Relaxed structures from a DFT study of Cu at the (10-11)[1-210] symmetric tilt grain boundary in hcp Ru

They can include metastable forms and reference structures, such as a clean host or a free molecule. Learned potentials proposed many of the starting structures, and made any amorphous part.

A periodic cell (CuRu139), relaxed in r2SCAN with the first 20 atoms held:
140
Lattice="6.7603 -4.8633 0 6.7603 4.8633 0 0 0 28.8611" pbc="T T T"
Ru 6.084 -2.667 0
Ru 8.788 -2.667 0
Ru 2.028 -0.428 0
Ru 4.732 -0.428 0
Ru 7.436 -0.428 0
Ru 10.14 -0.428 0
Ru 12.844 -0.428 0
Ru 4.732 2.196 0
Ru 7.436 2.196 0
Ru 10.14 2.196 0
Ru 7.436 -4.095 1.885
Ru 3.38 0.768 1.885
Ru 6.084 0.768 1.885
Ru 8.788 0.768 1.885
Ru 11.492 0.768 1.885
Ru 7.436 -4.095 26.977
Ru 3.38 0.768 26.977
Ru 6.084 0.768 26.977
Ru 8.788 0.768 26.977
Ru 11.492 0.768 26.977
Ru 4.73 -1.518 2.279
Ru 7.434 -1.517 2.28
Ru 10.138 -1.518 2.279
Ru 6.082 3.345 2.279
Ru 8.787 3.345 2.279
Ru 6.083 -3.008 3.977
Ru 8.787 -3.008 3.977
Ru 4.731 1.855 3.978
Ru 7.435 1.856 3.98
Ru 10.14 1.855 3.978
Ru 0.675 -0.389 4.3
Ru 3.378 -0.391 4.299
Ru 6.083 -0.39 4.299
Ru 8.787 -0.39 4.299
Ru 11.491 -0.391 4.299
Ru 4.73 -1.877 6.021
Ru 7.434 -1.877 6.021
Ru 10.14 -1.878 6.021
Ru 6.082 2.985 6.02
Ru 8.787 2.985 6.02
Ru 6.08 -4.12 6.366
Ru 2.027 0.743 6.366
Ru 4.73 0.744 6.369
Ru 7.434 0.744 6.369
Ru 10.137 0.744 6.368
Ru 3.379 -0.751 8.077
Ru 6.082 -0.752 8.073
Ru 8.787 -0.752 8.073
Ru 11.489 -0.751 8.077
Ru 7.435 4.115 8.067
Ru 4.731 -2.994 8.418
Ru 7.433 -2.997 8.423
Ru 3.375 1.87 8.417
Ru 6.082 1.871 8.417
Ru 8.784 1.87 8.417
Ru 2.023 0.385 10.14
Ru 4.729 0.38 10.14
Ru 7.433 0.382 10.137
Ru 10.138 0.38 10.14
Ru 12.843 0.385 10.139
Ru 3.364 -1.856 10.475
Ru 6.081 -1.867 10.462
Ru 8.785 -1.867 10.462
Ru 4.741 3.007 10.475
Ru 7.433 2.995 10.462
Ru 4.736 -3.357 12.156
Ru 7.434 -3.333 12.174
Ru 3.371 1.506 12.156
Ru 6.082 1.506 12.161
Ru 8.786 1.506 12.16
Ru 2.032 -0.781 12.531
Ru 4.723 -0.768 12.542
Ru 10.141 -0.768 12.543
Ru 6.072 4.083 12.53
Ru 7.432 -0.782 12.563
Ru 3.37 -2.198 14.431
Ru 6.119 -2.196 14.431
Ru 8.746 -2.196 14.431
Cu 0.67 0.372 14.431
Ru 3.361 0.418 14.431
Ru 6.056 0.413 14.431
Ru 8.808 0.413 14.431
Ru 11.503 0.418 14.431
Ru 7.433 2.621 14.43
Ru 4.735 2.665 14.431
Ru 2.032 -0.78 16.331
Ru 4.724 -0.768 16.319
Ru 7.431 -0.782 16.299
Ru 10.14 -0.769 16.319
Ru 6.071 4.083 16.331
Ru 4.735 -3.357 16.706
Ru 7.434 -3.332 16.687
Ru 3.371 1.506 16.705
Ru 6.081 1.507 16.701
Ru 8.785 1.506 16.701
Ru 3.364 -1.856 18.386
Ru 6.081 -1.867 18.4
Ru 8.785 -1.867 18.4
Ru 4.741 3.007 18.387
Ru 7.433 2.995 18.4
Ru 2.022 0.385 18.722
Ru 4.728 0.38 18.721
Ru 7.433 0.382 18.724
Ru 10.138 0.38 18.721
Ru 12.843 0.385 18.722
Ru 4.731 -2.995 20.444
Ru 7.433 -2.998 20.439
Ru 3.375 1.869 20.444
Ru 6.082 1.869 20.445
Ru 8.784 1.869 20.444
Ru 3.379 -0.752 20.785
Ru 6.081 -0.753 20.789
Ru 8.787 -0.753 20.789
Ru 11.489 -0.752 20.785
Ru 7.434 4.114 20.794
Ru 6.08 -4.12 22.495
Ru 2.028 0.743 22.495
Ru 4.73 0.744 22.493
Ru 7.434 0.744 22.492
Ru 10.138 0.744 22.493
Ru 4.73 -1.877 22.84
Ru 7.435 -1.877 22.841
Ru 10.14 -1.877 22.84
Ru 6.083 2.986 22.842
Ru 8.787 2.986 22.842
Ru 0.675 -0.389 24.562
Ru 3.378 -0.39 24.563
Ru 6.083 -0.39 24.563
Ru 8.787 -0.39 24.563
Ru 11.492 -0.39 24.563
Ru 6.083 -3.008 24.884
Ru 8.787 -3.008 24.884
Ru 4.731 1.855 24.884
Ru 7.435 1.856 24.882
Ru 10.139 1.855 24.884
Ru 4.731 -1.519 26.583
Ru 7.435 -1.518 26.581
Ru 10.138 -1.519 26.583
Ru 6.082 3.344 26.583
Ru 8.787 3.344 26.583

A periodic cell (CuRu139), relaxed in r2SCAN with the first 20 atoms held:
140
Lattice="6.7603 -4.8633 0 6.7603 4.8633 0 0 0 28.8611" pbc="T T T"
Ru 6.084 -2.667 0
Ru 8.788 -2.667 0
Ru 2.028 -0.428 0
Ru 4.732 -0.428 0
Ru 7.436 -0.428 0
Ru 10.14 -0.428 0
Ru 12.844 -0.428 0
Ru 4.732 2.196 0
Ru 7.436 2.196 0
Ru 10.14 2.196 0
Ru 7.436 -4.095 1.885
Ru 3.38 0.768 1.885
Ru 6.084 0.768 1.885
Ru 8.788 0.768 1.885
Ru 11.492 0.768 1.885
Ru 7.436 -4.095 26.977
Ru 3.38 0.768 26.977
Ru 6.084 0.768 26.977
Ru 8.788 0.768 26.977
Ru 11.492 0.768 26.977
Ru 4.73 -1.518 2.278
Ru 7.434 -1.519 2.279
Ru 10.138 -1.517 2.278
Ru 6.083 3.345 2.278
Ru 8.786 3.345 2.278
Ru 6.082 -3.009 3.975
Ru 8.788 -3.009 3.975
Ru 4.733 1.855 3.977
Ru 7.435 1.855 3.978
Ru 10.138 1.855 3.977
Ru 0.674 -0.393 4.297
Ru 3.379 -0.392 4.298
Ru 6.084 -0.392 4.299
Ru 8.786 -0.392 4.299
Ru 11.49 -0.392 4.298
Ru 4.731 -1.881 6.016
Ru 7.434 -1.885 6.024
Ru 10.138 -1.881 6.016
Ru 6.08 2.986 6.016
Ru 8.789 2.986 6.017
Ru 6.081 -4.119 6.361
Ru 2.026 0.745 6.361
Ru 4.727 0.74 6.366
Ru 7.433 0.735 6.368
Ru 10.14 0.74 6.366
Ru 6.08 -0.753 8.067
Ru 8.788 -0.753 8.067
Ru 3.365 -0.743 8.085
Ru 11.502 -0.742 8.085
Ru 7.434 4.102 8.068
Ru 4.724 -2.993 8.415
Ru 7.433 -2.998 8.417
Ru 3.381 1.87 8.415
Ru 6.082 1.864 8.415
Ru 8.784 1.863 8.415
Ru 2.026 0.37 10.123
Ru 4.725 0.377 10.131
Ru 7.432 0.368 10.136
Ru 10.141 0.377 10.131
Ru 12.839 0.37 10.122
Ru 6.088 -1.856 10.444
Ru 8.776 -1.855 10.443
Ru 3.377 -1.879 10.463
Ru 4.727 2.985 10.463
Ru 7.432 2.998 10.457
Cu 7.434 -3.335 12.143
Ru 4.738 -3.354 12.155
Ru 3.368 1.509 12.156
Ru 6.067 1.498 12.157
Ru 8.798 1.499 12.157
Ru 4.734 -0.786 12.544
Ru 10.129 -0.786 12.544
Ru 7.431 -0.738 12.522
Ru 2.014 -0.807 12.554
Ru 6.088 4.056 12.554
Ru 3.378 -2.209 14.426
Ru 0.672 0.42 14.407
Ru 3.375 0.414 14.42
Ru 6.08 0.41 14.432
Ru 8.783 0.41 14.432
Ru 11.487 0.415 14.42
Ru 4.724 2.654 14.425
Ru 7.432 2.654 14.408
Ru 6.072 -2.202 14.468
Ru 8.792 -2.202 14.467
Ru 2.013 -0.761 16.306
Ru 4.726 -0.784 16.309
Ru 7.431 -0.774 16.32
Ru 10.136 -0.783 16.308
Ru 6.09 4.103 16.306
Ru 4.729 -3.36 16.702
Ru 7.433 -3.349 16.704
Ru 3.377 1.504 16.702
Ru 6.08 1.519 16.707
Ru 8.785 1.519 16.707
Ru 3.378 -1.863 18.402
Ru 6.079 -1.865 18.404
Ru 8.786 -1.865 18.404
Ru 4.727 3 18.402
Ru 7.432 3 18.403
Ru 2.025 0.381 18.727
Ru 4.73 0.382 18.721
Ru 7.433 0.382 18.724
Ru 10.135 0.382 18.721
Ru 12.84 0.381 18.727
Ru 4.728 -2.994 20.445
Ru 7.433 -2.994 20.445
Ru 3.377 1.869 20.445
Ru 6.081 1.871 20.445
Ru 8.784 1.871 20.445
Ru 3.377 -0.751 20.791
Ru 11.49 -0.751 20.791
Ru 6.081 -0.749 20.794
Ru 8.786 -0.749 20.794
Ru 7.434 4.112 20.791
Ru 6.082 -4.118 22.496
Ru 2.026 0.745 22.496
Ru 4.73 0.743 22.496
Ru 7.434 0.744 22.496
Ru 10.138 0.743 22.496
Ru 4.73 -1.877 22.843
Ru 7.435 -1.876 22.842
Ru 10.139 -1.877 22.843
Ru 6.082 2.987 22.843
Ru 8.787 2.987 22.843
Ru 0.675 -0.389 24.564
Ru 3.379 -0.39 24.564
Ru 6.083 -0.39 24.564
Ru 8.787 -0.39 24.564
Ru 11.491 -0.39 24.564
Ru 6.083 -3.007 24.885
Ru 8.787 -3.007 24.885
Ru 4.731 1.856 24.885
Ru 7.435 1.856 24.886
Ru 10.139 1.856 24.885
Ru 4.73 -1.518 26.583
Ru 7.434 -1.518 26.584
Ru 10.139 -1.519 26.584
Ru 6.082 3.345 26.583
Ru 8.787 3.345 26.584

A periodic cell (CuRu139), relaxed in r2SCAN with the first 20 atoms held:
140
Lattice="6.7603 -4.8633 0 6.7603 4.8633 0 0 0 28.8611" pbc="T T T"
Ru 6.084 -2.667 0
Ru 8.788 -2.667 0
Ru 2.028 -0.428 0
Ru 4.732 -0.428 0
Ru 7.436 -0.428 0
Ru 10.14 -0.428 0
Ru 12.844 -0.428 0
Ru 4.732 2.196 0
Ru 7.436 2.196 0
Ru 10.14 2.196 0
Ru 7.436 -4.095 1.885
Ru 3.38 0.768 1.885
Ru 6.084 0.768 1.885
Ru 8.788 0.768 1.885
Ru 11.492 0.768 1.885
Ru 7.436 -4.095 26.977
Ru 3.38 0.768 26.977
Ru 6.084 0.768 26.977
Ru 8.788 0.768 26.977
Ru 11.492 0.768 26.977
Ru 4.731 -1.518 2.277
Ru 7.434 -1.518 2.277
Ru 10.138 -1.518 2.277
Ru 6.082 3.345 2.278
Ru 8.787 3.345 2.277
Ru 6.083 -3.008 3.976
Ru 8.787 -3.008 3.974
Ru 4.731 1.855 3.975
Ru 7.436 1.855 3.975
Ru 10.14 1.855 3.974
Ru 0.674 -0.391 4.297
Ru 3.379 -0.391 4.296
Ru 6.083 -0.391 4.297
Ru 8.787 -0.391 4.296
Ru 11.492 -0.391 4.296
Ru 4.73 -1.879 6.016
Ru 7.436 -1.879 6.016
Ru 10.14 -1.879 6.016
Ru 6.082 2.985 6.019
Ru 8.786 2.984 6.016
Ru 6.082 -4.123 6.363
Ru 2.026 0.742 6.362
Ru 4.731 0.743 6.362
Ru 7.433 0.743 6.362
Ru 10.138 0.741 6.361
Ru 3.379 -0.751 8.064
Ru 6.083 -0.757 8.071
Ru 8.786 -0.751 8.064
Ru 11.488 -0.749 8.064
Ru 7.437 4.114 8.065
Ru 4.728 -2.992 8.41
Ru 7.435 -2.992 8.41
Ru 3.375 1.868 8.414
Ru 6.082 1.863 8.417
Ru 8.788 1.868 8.414
Ru 2.017 0.387 10.143
Ru 4.727 0.378 10.13
Ru 7.436 0.378 10.129
Ru 10.146 0.388 10.143
Ru 12.842 0.374 10.129
Ru 3.369 -1.862 10.452
Ru 6.081 -1.868 10.453
Ru 8.793 -1.863 10.452
Ru 4.727 2.995 10.451
Ru 7.434 2.995 10.451
Ru 4.728 -3.359 12.143
Ru 7.437 -3.359 12.143
Ru 6.082 1.503 12.148
Ru 3.377 1.509 12.16
Ru 8.787 1.509 12.16
Ru 4.737 -0.755 12.522
Ru 7.424 -0.755 12.522
Ru 6.08 4.081 12.538
Ru 2.023 -0.783 12.553
Ru 10.137 -0.784 12.553
Ru 3.365 -2.226 14.431
Cu 6.08 -2.203 14.43
Ru 8.797 -2.227 14.431
Ru 0.647 0.413 14.431
Ru 3.382 0.394 14.43
Ru 6.08 0.407 14.431
Ru 8.779 0.394 14.431
Ru 11.513 0.413 14.431
Ru 4.701 2.65 14.431
Ru 7.461 2.65 14.431
Ru 2.023 -0.784 16.308
Ru 4.736 -0.755 16.34
Ru 7.423 -0.755 16.34
Ru 10.136 -0.784 16.308
Ru 6.079 4.081 16.323
Ru 4.727 -3.358 16.718
Ru 7.436 -3.358 16.718
Ru 3.377 1.51 16.701
Ru 6.081 1.504 16.713
Ru 8.786 1.509 16.701
Ru 3.369 -1.862 18.409
Ru 6.081 -1.868 18.408
Ru 8.793 -1.863 18.409
Ru 4.727 2.995 18.41
Ru 7.434 2.995 18.411
Ru 2.016 0.386 18.718
Ru 4.726 0.377 18.732
Ru 7.436 0.377 18.732
Ru 10.145 0.387 18.718
Ru 12.841 0.374 18.732
Ru 3.374 1.866 20.447
Ru 6.081 1.861 20.445
Ru 8.787 1.867 20.447
Ru 4.728 -2.993 20.451
Ru 7.434 -2.993 20.451
Ru 3.378 -0.752 20.798
Ru 6.082 -0.758 20.791
Ru 8.786 -0.752 20.798
Ru 11.487 -0.75 20.797
Ru 7.436 4.114 20.797
Ru 6.082 -4.122 22.498
Ru 2.026 0.742 22.5
Ru 4.731 0.743 22.499
Ru 7.433 0.743 22.499
Ru 10.138 0.742 22.5
Ru 4.73 -1.878 22.846
Ru 7.436 -1.878 22.846
Ru 10.14 -1.878 22.845
Ru 6.083 2.985 22.843
Ru 8.786 2.985 22.845
Ru 0.674 -0.391 24.565
Ru 3.379 -0.391 24.566
Ru 6.083 -0.391 24.565
Ru 8.787 -0.391 24.566
Ru 11.492 -0.391 24.566
Ru 6.083 -3.008 24.886
Ru 8.787 -3.009 24.887
Ru 4.731 1.855 24.887
Ru 7.435 1.855 24.887
Ru 10.14 1.855 24.887
Ru 4.731 -1.519 26.585
Ru 7.434 -1.519 26.585
Ru 10.138 -1.519 26.585
Ru 6.083 3.344 26.585
Ru 8.787 3.344 26.585

A periodic cell (CuRu139), relaxed in r2SCAN with the first 20 atoms held:
140
Lattice="6.7603 -4.8633 0 6.7603 4.8633 0 0 0 28.8611" pbc="T T T"
Ru 6.084 -2.667 0
Ru 8.788 -2.667 0
Ru 2.028 -0.428 0
Ru 4.732 -0.428 0
Ru 7.436 -0.428 0
Ru 10.14 -0.428 0
Ru 12.844 -0.428 0
Ru 4.732 2.196 0
Ru 7.436 2.196 0
Ru 10.14 2.196 0
Ru 7.436 -4.095 1.885
Ru 3.38 0.768 1.885
Ru 6.084 0.768 1.885
Ru 8.788 0.768 1.885
Ru 11.492 0.768 1.885
Ru 7.436 -4.095 26.977
Ru 3.38 0.768 26.977
Ru 6.084 0.768 26.977
Ru 8.788 0.768 26.977
Ru 11.492 0.768 26.977
Ru 4.73 -1.518 2.278
Ru 7.435 -1.517 2.28
Ru 10.139 -1.518 2.278
Ru 6.082 3.346 2.278
Ru 8.786 3.346 2.278
Ru 6.083 -3.007 3.976
Ru 8.789 -3.007 3.977
Ru 4.732 1.856 3.977
Ru 7.435 1.858 3.978
Ru 10.139 1.857 3.977
Ru 0.675 -0.387 4.3
Ru 3.379 -0.389 4.298
Ru 6.081 -0.389 4.298
Ru 8.788 -0.39 4.299
Ru 11.491 -0.389 4.298
Ru 4.73 -1.877 6.023
Ru 7.435 -1.875 6.017
Ru 10.14 -1.878 6.023
Ru 6.081 2.987 6.019
Ru 8.789 2.987 6.019
Ru 6.083 -4.117 6.364
Ru 2.025 0.746 6.364
Ru 4.73 0.744 6.364
Ru 7.434 0.74 6.371
Ru 10.138 0.744 6.364
Ru 3.378 -0.752 8.074
Ru 11.491 -0.751 8.074
Ru 6.08 -0.747 8.067
Ru 8.789 -0.747 8.067
Ru 7.434 4.112 8.068
Ru 4.737 -2.985 8.427
Ru 7.433 -2.996 8.42
Ru 3.369 1.878 8.427
Ru 6.081 1.871 8.413
Ru 8.786 1.871 8.413
Ru 2.025 0.382 10.134
Ru 4.732 0.379 10.14
Ru 7.434 0.404 10.136
Ru 10.135 0.379 10.14
Ru 12.842 0.382 10.134
Ru 3.378 -1.863 10.46
Ru 6.08 -1.866 10.456
Ru 8.787 -1.865 10.456
Ru 4.728 3 10.46
Ru 7.433 2.998 10.461
Ru 6.091 1.513 12.142
Ru 8.777 1.512 12.142
Ru 4.734 -3.353 12.155
Ru 7.434 -3.393 12.17
Ru 3.373 1.51 12.155
Ru 2.048 -0.784 12.544
Ru 4.721 -0.787 12.548
Cu 7.433 -0.822 12.519
Ru 10.143 -0.787 12.548
Ru 6.057 4.08 12.543
Ru 3.376 -2.213 14.438
Ru 0.672 0.41 14.434
Ru 3.382 0.401 14.43
Ru 6.109 0.4 14.405
Ru 8.755 0.401 14.405
Ru 11.482 0.401 14.43
Ru 7.433 2.647 14.437
Ru 4.729 2.65 14.437
Ru 6.079 -2.237 14.474
Ru 8.786 -2.236 14.473
Ru 2.025 -0.782 16.316
Ru 4.729 -0.772 16.311
Ru 7.431 -0.795 16.309
Ru 10.134 -0.772 16.312
Ru 6.078 4.081 16.316
Ru 4.735 -3.351 16.691
Ru 7.433 -3.361 16.709
Ru 3.37 1.513 16.69
Ru 6.082 1.501 16.69
Ru 8.784 1.501 16.69
Ru 3.378 -1.871 18.399
Ru 6.08 -1.867 18.406
Ru 8.785 -1.867 18.406
Ru 4.727 2.992 18.399
Ru 7.433 2.985 18.395
Ru 2.026 0.375 18.727
Ru 4.729 0.375 18.724
Ru 7.433 0.376 18.719
Ru 10.137 0.376 18.725
Ru 12.839 0.375 18.728
Ru 4.729 -2.998 20.443
Ru 7.433 -2.999 20.445
Ru 3.376 1.865 20.443
Ru 6.08 1.864 20.443
Ru 8.785 1.864 20.443
Ru 3.377 -0.755 20.789
Ru 6.082 -0.755 20.792
Ru 8.786 -0.755 20.792
Ru 11.491 -0.756 20.789
Ru 7.434 4.107 20.788
Ru 6.082 -4.123 22.495
Ru 2.025 0.74 22.495
Ru 4.73 0.74 22.496
Ru 7.434 0.74 22.494
Ru 10.138 0.74 22.496
Ru 4.731 -1.88 22.842
Ru 7.435 -1.879 22.842
Ru 10.139 -1.88 22.842
Ru 6.083 2.983 22.842
Ru 8.787 2.983 22.842
Ru 0.675 -0.392 24.563
Ru 3.379 -0.392 24.564
Ru 6.083 -0.392 24.563
Ru 8.787 -0.392 24.563
Ru 11.491 -0.392 24.564
Ru 6.083 -3.01 24.885
Ru 8.787 -3.01 24.885
Ru 4.731 1.854 24.884
Ru 7.435 1.854 24.884
Ru 10.139 1.854 24.884
Ru 4.73 -1.519 26.583
Ru 7.434 -1.52 26.583
Ru 10.139 -1.519 26.583
Ru 6.082 3.344 26.583
Ru 8.786 3.344 26.583

A slab (CuRu139), relaxed in r2SCAN with the first 20 atoms held:
140
Lattice="6.7603 -4.8633 0 6.7603 4.8633 0 0 0 39.89" pbc="T T F"
Ru 7.432 -4.081 17.035
Ru 3.376 0.782 17.035
Ru 6.08 0.782 17.035
Ru 8.784 0.782 17.035
Ru 11.488 0.782 17.035
Ru 6.08 -2.662 18.92
Ru 8.784 -2.662 18.92
Ru 2.024 -0.418 18.92
Ru 4.728 -0.418 18.92
Ru 7.432 -0.418 18.92
Ru 10.136 -0.418 18.92
Ru 12.84 -0.418 18.92
Ru 4.728 2.201 18.92
Ru 7.432 2.201 18.92
Ru 10.136 2.201 18.92
Ru 7.432 -4.086 20.806
Ru 3.376 0.777 20.806
Ru 6.08 0.777 20.806
Ru 8.784 0.777 20.806
Ru 11.488 0.777 20.806
Ru 2.023 -0.717 6.503
Ru 4.727 -0.717 6.503
Ru 7.432 -0.717 6.503
Ru 10.136 -0.717 6.503
Ru 6.079 4.146 6.503
Ru 4.726 -3.374 6.782
Ru 7.431 -3.374 6.782
Ru 3.374 1.489 6.782
Ru 6.078 1.489 6.782
Ru 8.782 1.489 6.782
Ru 3.374 -1.839 8.439
Ru 6.078 -1.839 8.439
Ru 8.782 -1.839 8.439
Ru 4.726 3.024 8.439
Ru 7.43 3.024 8.439
Ru 2.021 0.398 8.764
Ru 4.725 0.398 8.764
Ru 7.429 0.398 8.764
Ru 10.134 0.398 8.764
Ru 12.838 0.398 8.764
Ru 4.726 -2.984 10.515
Ru 7.431 -2.984 10.514
Ru 3.374 1.879 10.515
Ru 6.078 1.879 10.515
Ru 8.783 1.879 10.515
Ru 3.375 -0.74 10.854
Ru 6.079 -0.74 10.854
Ru 8.783 -0.74 10.854
Ru 11.488 -0.74 10.854
Ru 7.431 4.123 10.854
Ru 6.079 -4.108 12.552
Ru 2.023 0.755 12.552
Ru 4.727 0.755 12.552
Ru 7.431 0.755 12.552
Ru 10.135 0.755 12.552
Ru 4.727 -1.864 12.903
Ru 7.431 -1.864 12.903
Ru 10.135 -1.864 12.903
Ru 6.079 2.999 12.903
Ru 8.783 2.999 12.903
Ru 0.671 -0.38 14.625
Ru 3.375 -0.38 14.626
Ru 6.079 -0.38 14.626
Ru 8.783 -0.38 14.626
Ru 11.488 -0.38 14.626
Ru 6.08 -2.996 14.941
Ru 8.784 -2.996 14.941
Ru 4.728 1.867 14.941
Ru 7.432 1.867 14.941
Ru 10.136 1.867 14.941
Ru 4.727 -1.507 16.642
Ru 7.431 -1.507 16.641
Ru 10.135 -1.507 16.642
Ru 6.079 3.356 16.642
Ru 8.783 3.356 16.642
Ru 4.727 -1.509 21.198
Ru 7.432 -1.508 21.198
Ru 10.136 -1.509 21.198
Ru 6.079 3.354 21.197
Ru 8.784 3.354 21.197
Ru 6.08 -2.999 22.896
Ru 8.785 -2.999 22.896
Ru 4.728 1.863 22.897
Ru 7.432 1.864 22.898
Ru 10.136 1.863 22.897
Ru 0.671 -0.381 23.219
Ru 3.375 -0.383 23.218
Ru 6.08 -0.382 23.217
Ru 8.784 -0.382 23.217
Ru 11.488 -0.383 23.218
Ru 4.728 -1.869 24.938
Ru 7.432 -1.868 24.938
Ru 10.135 -1.869 24.938
Ru 6.08 2.994 24.938
Ru 8.784 2.994 24.938
Ru 6.078 -4.113 25.281
Ru 2.024 0.75 25.282
Ru 4.728 0.752 25.285
Ru 7.431 0.752 25.284
Ru 10.134 0.752 25.285
Ru 3.377 -0.743 26.993
Ru 6.078 -0.741 26.992
Ru 8.785 -0.741 26.992
Ru 11.486 -0.743 26.993
Ru 7.431 4.124 26.987
Ru 4.726 -2.987 27.334
Ru 7.431 -2.989 27.337
Ru 3.376 1.876 27.334
Ru 6.08 1.879 27.333
Ru 8.782 1.879 27.333
Ru 2.026 0.39 29.033
Ru 4.729 0.379 29.04
Ru 7.431 0.385 29.038
Ru 10.135 0.379 29.04
Ru 12.837 0.389 29.033
Ru 3.365 -1.854 29.392
Ru 6.081 -1.863 29.38
Ru 8.781 -1.862 29.381
Ru 4.736 3.009 29.392
Ru 7.431 3.004 29.384
Ru 4.736 -3.345 31.122
Ru 7.43 -3.322 31.1
Ru 3.364 1.518 31.122
Ru 6.079 1.514 31.13
Ru 8.782 1.513 31.129
Ru 2.028 -0.728 31.427
Ru 6.074 4.136 31.427
Ru 4.728 -0.722 31.463
Ru 7.43 -0.718 31.454
Ru 10.134 -0.722 31.463
Ru 6.098 -2.272 33.107
Ru 8.764 -2.272 33.107
Ru 3.361 -2.231 33.102
Ru 4.74 2.634 33.103
Ru 7.432 2.578 33.118
Cu 0.67 0.342 33.446
Ru 3.373 0.41 33.388
Ru 6.057 0.399 33.381
Ru 8.804 0.399 33.381
Ru 11.49 0.411 33.388

A slab (CuRu139), relaxed in r2SCAN with the first 20 atoms held:
140
Lattice="6.7603 -4.8633 0 6.7603 4.8633 0 0 0 39.89" pbc="T T F"
Ru 7.432 -4.081 17.035
Ru 3.376 0.782 17.035
Ru 6.08 0.782 17.035
Ru 8.784 0.782 17.035
Ru 11.488 0.782 17.035
Ru 6.08 -2.662 18.92
Ru 8.784 -2.662 18.92
Ru 2.024 -0.418 18.92
Ru 4.728 -0.418 18.92
Ru 7.432 -0.418 18.92
Ru 10.136 -0.418 18.92
Ru 12.84 -0.418 18.92
Ru 4.728 2.201 18.92
Ru 7.432 2.201 18.92
Ru 10.136 2.201 18.92
Ru 7.432 -4.086 20.806
Ru 3.376 0.777 20.806
Ru 6.08 0.777 20.806
Ru 8.784 0.777 20.806
Ru 11.488 0.777 20.806
Ru 2.022 -0.72 6.503
Ru 4.726 -0.72 6.503
Ru 7.43 -0.72 6.503
Ru 10.135 -0.72 6.503
Ru 6.078 4.144 6.503
Ru 4.725 -3.377 6.783
Ru 7.429 -3.377 6.783
Ru 3.373 1.486 6.783
Ru 6.077 1.486 6.783
Ru 8.781 1.486 6.783
Ru 3.373 -1.842 8.439
Ru 6.077 -1.842 8.44
Ru 8.781 -1.842 8.439
Ru 4.725 3.021 8.439
Ru 7.429 3.021 8.439
Ru 2.02 0.395 8.764
Ru 4.724 0.395 8.764
Ru 7.428 0.395 8.764
Ru 10.133 0.395 8.764
Ru 12.837 0.395 8.764
Ru 4.726 -2.986 10.515
Ru 7.43 -2.986 10.515
Ru 3.373 1.877 10.515
Ru 6.078 1.877 10.515
Ru 8.782 1.877 10.515
Ru 3.374 -0.742 10.854
Ru 6.078 -0.742 10.854
Ru 8.783 -0.742 10.854
Ru 11.487 -0.742 10.854
Ru 7.43 4.121 10.854
Ru 6.079 -4.11 12.552
Ru 2.022 0.754 12.552
Ru 4.726 0.754 12.552
Ru 7.431 0.754 12.552
Ru 10.135 0.754 12.552
Ru 4.726 -1.866 12.903
Ru 7.431 -1.866 12.903
Ru 10.135 -1.866 12.903
Ru 6.079 2.997 12.903
Ru 8.783 2.997 12.903
Ru 0.671 -0.381 14.626
Ru 3.375 -0.381 14.625
Ru 6.079 -0.381 14.625
Ru 8.783 -0.381 14.625
Ru 11.487 -0.381 14.626
Ru 6.079 -2.997 14.941
Ru 8.783 -2.997 14.941
Ru 4.727 1.866 14.941
Ru 7.431 1.866 14.941
Ru 10.135 1.866 14.941
Ru 4.727 -1.507 16.642
Ru 7.431 -1.507 16.642
Ru 10.135 -1.507 16.641
Ru 6.079 3.356 16.641
Ru 8.783 3.356 16.641
Ru 4.728 -1.508 21.198
Ru 7.431 -1.508 21.198
Ru 10.135 -1.509 21.198
Ru 6.079 3.354 21.198
Ru 8.783 3.354 21.198
Ru 6.08 -2.999 22.898
Ru 8.783 -3 22.896
Ru 4.728 1.863 22.897
Ru 7.432 1.863 22.897
Ru 10.136 1.863 22.896
Ru 0.67 -0.384 23.218
Ru 3.374 -0.383 23.217
Ru 6.079 -0.383 23.218
Ru 8.784 -0.383 23.218
Ru 11.488 -0.384 23.218
Ru 4.726 -1.871 24.938
Ru 7.432 -1.871 24.938
Ru 10.137 -1.87 24.939
Ru 6.079 2.993 24.941
Ru 8.782 2.993 24.939
Ru 6.078 -4.115 25.283
Ru 2.023 0.749 25.283
Ru 4.726 0.75 25.285
Ru 7.431 0.75 25.285
Ru 10.134 0.749 25.283
Ru 3.374 -0.744 26.991
Ru 6.079 -0.746 26.999
Ru 8.783 -0.744 26.991
Ru 11.483 -0.743 26.987
Ru 7.434 4.12 26.988
Ru 4.725 -2.984 27.333
Ru 7.431 -2.985 27.333
Ru 3.371 1.872 27.337
Ru 6.079 1.872 27.337
Ru 8.785 1.873 27.337
Ru 4.726 0.377 29.036
Ru 7.431 0.377 29.036
Ru 12.839 0.376 29.029
Ru 2.013 0.392 29.056
Ru 10.143 0.393 29.055
Ru 3.369 -1.858 29.383
Ru 6.077 -1.869 29.383
Ru 8.786 -1.858 29.384
Ru 4.725 2.995 29.378
Ru 7.43 2.994 29.379
Ru 4.735 -3.359 31.096
Ru 7.419 -3.359 31.096
Ru 3.37 1.515 31.133
Ru 6.076 1.508 31.124
Ru 8.784 1.514 31.132
Ru 6.077 4.132 31.426
Ru 2.02 -0.728 31.462
Ru 4.735 -0.709 31.452
Ru 7.42 -0.709 31.451
Ru 10.135 -0.728 31.462
Ru 3.383 -2.283 33.106
Ru 8.772 -2.282 33.106
Cu 6.078 -2.218 33.149
Ru 4.709 2.609 33.109
Ru 7.446 2.61 33.109
Ru 0.611 0.395 33.387
Ru 3.372 0.391 33.389
Ru 6.078 0.432 33.379
Ru 8.782 0.392 33.388
Ru 11.544 0.395 33.387
